Relaxed surfaces of Mn3Pt5 (Cmmm)

Miller indices refer to the conventional cell with roughly a = 7.5 Å, b = 8.0 Å, c = 4.0 Å. A slab's termination, or an adsorbate's site, needn't be the most stable one. Unless it was free, the lattice is the bulk crystal's, which may come from another functional.

A (221) slab with Pt16 beyond the crystal's formula (9 Mn and 31 Pt atoms, net moment 15.6 μB), relaxed in r2SCAN:
40
Lattice="5.4903 0 0 0.1653 9.6065 0 0 0 23.4087" pbc="T T F"
Pt 1.399 0.781 7.22
Pt 4.16 0.775 7.194
Pt 0.072 3.197 7.224
Pt 2.827 3.181 7.234
Pt 1.488 5.595 7.171
Pt 4.249 5.574 7.232
Pt 0.169 7.991 7.214
Pt 2.91 7.973 7.202
Mn 4.183 3.937 9.446
Mn 0.161 6.378 9.381
Mn 1.616 8.805 9.382
Pt 2.816 1.564 9.501
Pt 1.431 4.007 9.493
Pt 2.902 6.39 9.484
Pt 0.074 1.556 9.558
Pt 4.373 8.733 9.559
Pt 1.427 7.241 11.62
Mn 0 0 11.704
Pt 2.745 0 11.704
Mn 1.46 2.428 11.681
Pt 0.083 4.803 11.704
Pt 2.828 4.803 11.704
Mn 4.196 7.178 11.728
Pt 4.228 2.366 11.788
Pt 1.283 0.873 13.849
Pt 2.753 3.216 13.924
Pt 4.224 5.599 13.916
Pt 2.84 8.043 13.908
Pt 5.582 8.05 13.851
Mn 4.04 0.801 14.026
Mn 5.495 3.228 14.028
Mn 1.473 5.669 13.962
Pt 2.745 1.634 16.207
Pt 5.487 1.615 16.195
Pt 1.407 4.033 16.177
Pt 4.168 4.011 16.238
Pt 2.828 6.426 16.175
Pt 5.584 6.41 16.184
Pt 1.496 8.831 16.215
Pt 4.256 8.825 16.189

A (221) slab with Mn2Pt14 beyond the crystal's formula (11 Mn and 29 Pt atoms, net moment 24.5 μB), relaxed in r2SCAN:
40
Lattice="5.4903 0 0 0.1653 9.6065 0 0 0 23.4087" pbc="T T F"
Pt 1.402 0.749 7.221
Mn 4.164 0.759 7.199
Pt 0.102 3.2 7.224
Pt 2.843 3.166 7.234
Pt 1.501 5.577 7.159
Pt 4.262 5.563 7.229
Pt 2.897 7.947 7.204
Pt 0.185 7.972 7.215
Mn 4.192 3.922 9.444
Mn 0.166 6.373 9.384
Mn 1.619 8.81 9.392
Pt 0.081 1.557 9.533
Pt 2.828 1.564 9.476
Pt 1.437 4.001 9.5
Pt 2.909 6.382 9.484
Pt 4.369 8.742 9.532
Pt 1.424 7.247 11.627
Mn 0 0 11.704
Pt 2.745 0 11.704
Mn 1.467 2.431 11.695
Pt 0.083 4.803 11.704
Pt 2.828 4.803 11.704
Mn 4.189 7.175 11.714
Pt 4.232 2.359 11.782
Pt 1.286 0.865 13.877
Pt 2.747 3.225 13.925
Pt 4.218 5.605 13.909
Pt 2.828 8.043 13.933
Pt 5.574 8.05 13.876
Mn 4.037 0.797 14.017
Mn 5.49 3.233 14.025
Mn 1.464 5.684 13.965
Pt 5.47 1.634 16.194
Pt 2.759 1.659 16.204
Pt 1.394 4.043 16.18
Pt 4.155 4.03 16.25
Pt 2.813 6.441 16.174
Pt 5.554 6.407 16.185
Mn 1.492 8.847 16.209
Pt 4.253 8.858 16.188

A (221) slab with MnPt7 beyond the crystal's formula (13 Mn and 27 Pt atoms, net moment 32.4 μB), relaxed in r2SCAN:
40
Lattice="5.4903 0 0 0.1653 9.6065 0 0 0 23.4087" pbc="T T F"
Mn 1.571 5.54 7.095
Pt 1.429 0.733 7.225
Mn 4.191 0.733 7.208
Pt 0.118 3.177 7.219
Pt 2.882 3.155 7.238
Pt 0.217 7.933 7.239
Pt 2.938 7.932 7.209
Pt 4.315 5.54 7.259
Mn 4.192 3.926 9.447
Mn 0.139 6.386 9.426
Mn 1.621 8.799 9.388
Pt 0.086 1.548 9.523
Pt 2.835 1.556 9.476
Pt 1.432 4.029 9.451
Pt 2.873 6.383 9.463
Pt 4.366 8.724 9.549
Pt 1.419 7.244 11.641
Mn 0 0 11.704
Pt 2.745 0 11.704
Mn 1.479 2.437 11.669
Pt 0.083 4.803 11.704
Pt 2.828 4.803 11.704
Mn 4.177 7.169 11.74
Pt 4.237 2.362 11.768
Pt 1.289 0.882 13.86
Pt 2.783 3.223 13.946
Pt 2.821 8.051 13.932
Pt 5.569 8.058 13.886
Mn 4.035 0.807 14.021
Mn 5.517 3.22 13.983
Pt 4.223 5.577 13.958
Mn 1.464 5.68 13.962
Pt 1.341 4.067 16.149
Pt 2.718 1.674 16.2
Pt 5.439 1.673 16.17
Pt 5.538 6.429 16.19
Pt 2.773 6.451 16.17
Mn 1.465 8.873 16.201
Pt 4.227 8.873 16.184
Mn 4.085 4.067 16.313

A (221) slab (15 Mn and 25 Pt atoms, net moment 23 μB), relaxed in r2SCAN:
40
Lattice="5.4903 0 0 0.1653 9.6065 0 0 0 23.4087" pbc="T T F"
Mn 1.669 5.563 7.122
Mn 4.152 0.64 7.207
Pt 1.412 0.707 7.217
Mn 0.16 3.106 7.154
Pt 2.935 3.104 7.232
Pt 2.966 7.897 7.215
Pt 4.411 5.466 7.282
Pt 0.238 7.899 7.251
Pt 1.383 4.028 9.374
Mn 1.624 8.789 9.395
Pt 0.048 1.577 9.451
Pt 2.799 1.551 9.454
Mn 4.154 3.937 9.475
Mn 0.147 6.384 9.452
Pt 2.884 6.373 9.476
Pt 4.376 8.723 9.556
Mn 1.469 2.445 11.633
Mn 0 0 11.704
Pt 2.745 0 11.704
Pt 4.233 2.361 11.74
Pt 0.083 4.803 11.704
Pt 2.828 4.803 11.704
Pt 1.423 7.245 11.669
Mn 4.187 7.162 11.775
Pt 1.28 0.884 13.853
Pt 2.772 3.234 13.933
Mn 1.502 5.67 13.934
Mn 4.032 0.817 14.014
Mn 5.508 3.223 13.957
Pt 4.273 5.578 14.035
Pt 5.607 8.03 13.958
Pt 2.857 8.056 13.955
Pt 1.245 4.141 16.127
Pt 2.69 1.71 16.193
Pt 5.417 1.707 16.158
Pt 2.72 6.503 16.177
Pt 4.244 8.899 16.192
Mn 1.504 8.967 16.201
Mn 3.986 4.044 16.287
Mn 5.495 6.5 16.255
